Relaxed structures: KGaOSe

In KGaOSe, every Se atom was replaced by S or Te. Each began in the structure of KGaOSe, and the atoms and the lattice relaxed within its symmetry.

KGaOSe (Pmm2), unstable to distortion according to a learned potential, relaxed in r2SCAN (VASP):
{"group": "Pmm2", "cell": {"a": 3.358, "b": 3.948, "c": 6.734}, "sites": [["Ga", "1a", 0, 0, 0.9663], ["K", "1d", 0.5, 0.5, 0.5719], ["O", "1c", 0.5, 0, 0.8212], ["Se", "1b", 0, 0.5, 0.1706]]}

KGaOSe (Pmm2), unstable to distortion according to a learned potential, relaxed in LDA (SIESTA):
{"group": "Pmm2", "cell": {"a": 3.3, "b": 3.93, "c": 6.65}, "sites": [["Ga", "1a", 0, 0, 0.9631], ["K", "1d", 0.5, 0.5, 0.5764], ["O", "1c", 0.5, 0, 0.814], ["Se", "1b", 0, 0.5, 0.1764]]}

KGaOS (Pmm2), unstable to distortion according to a learned potential, relaxed in PBEsol (VASP):
{"group": "Pmm2", "cell": {"a": 3.288, "b": 3.742, "c": 6.573}, "sites": [["Ga", "1a", 0, 0, 0.9768], ["K", "1d", 0.5, 0.5, 0.5569], ["O", "1c", 0.5, 0, 0.823], ["S", "1b", 0, 0.5, 0.1732]]}

KGaOS (Pmm2), unstable to distortion according to a learned potential, relaxed in LDA (SIESTA):
{"group": "Pmm2", "cell": {"a": 3.257, "b": 3.72, "c": 6.495}, "sites": [["Ga", "1a", 0, 0, 0.9752], ["K", "1d", 0.5, 0.5, 0.5602], ["O", "1c", 0.5, 0, 0.8181], ["S", "1b", 0, 0.5, 0.1764]]}

KGaOTe (Pmm2), relaxed in PBEsol (VASP):
{"group": "Pmm2", "cell": {"a": 3.196, "b": 4.93, "c": 6.418}, "sites": [["Ga", "1a", 0, 0, 0.9591], ["K", "1d", 0.5, 0.5, 0.6318], ["O", "1c", 0.5, 0, 0.7941], ["Te", "1b", 0, 0.5, 0.1449]]}

KGaOS (Pmm2), held on the lattice of KGaOSe, relaxed in r2SCAN (VASP):
{"group": "Pmm2", "cell": {"a": 3.358, "b": 3.948, "c": 6.735}, "sites": [["Ga", "1a", 0, 0, 0.9769], ["K", "1d", 0.5, 0.5, 0.5621], ["O", "1c", 0.5, 0, 0.8291], ["S", "1b", 0, 0.5, 0.1618]]}

KGaOS (Pmm2), held on the lattice of KGaOSe, relaxed in PBEsol (VASP):
{"group": "Pmm2", "cell": {"a": 3.322, "b": 3.947, "c": 6.746}, "sites": [["Ga", "1a", 0, 0, 0.9769], ["K", "1d", 0.5, 0.5, 0.5628], ["O", "1c", 0.5, 0, 0.8268], ["S", "1b", 0, 0.5, 0.1633]]}
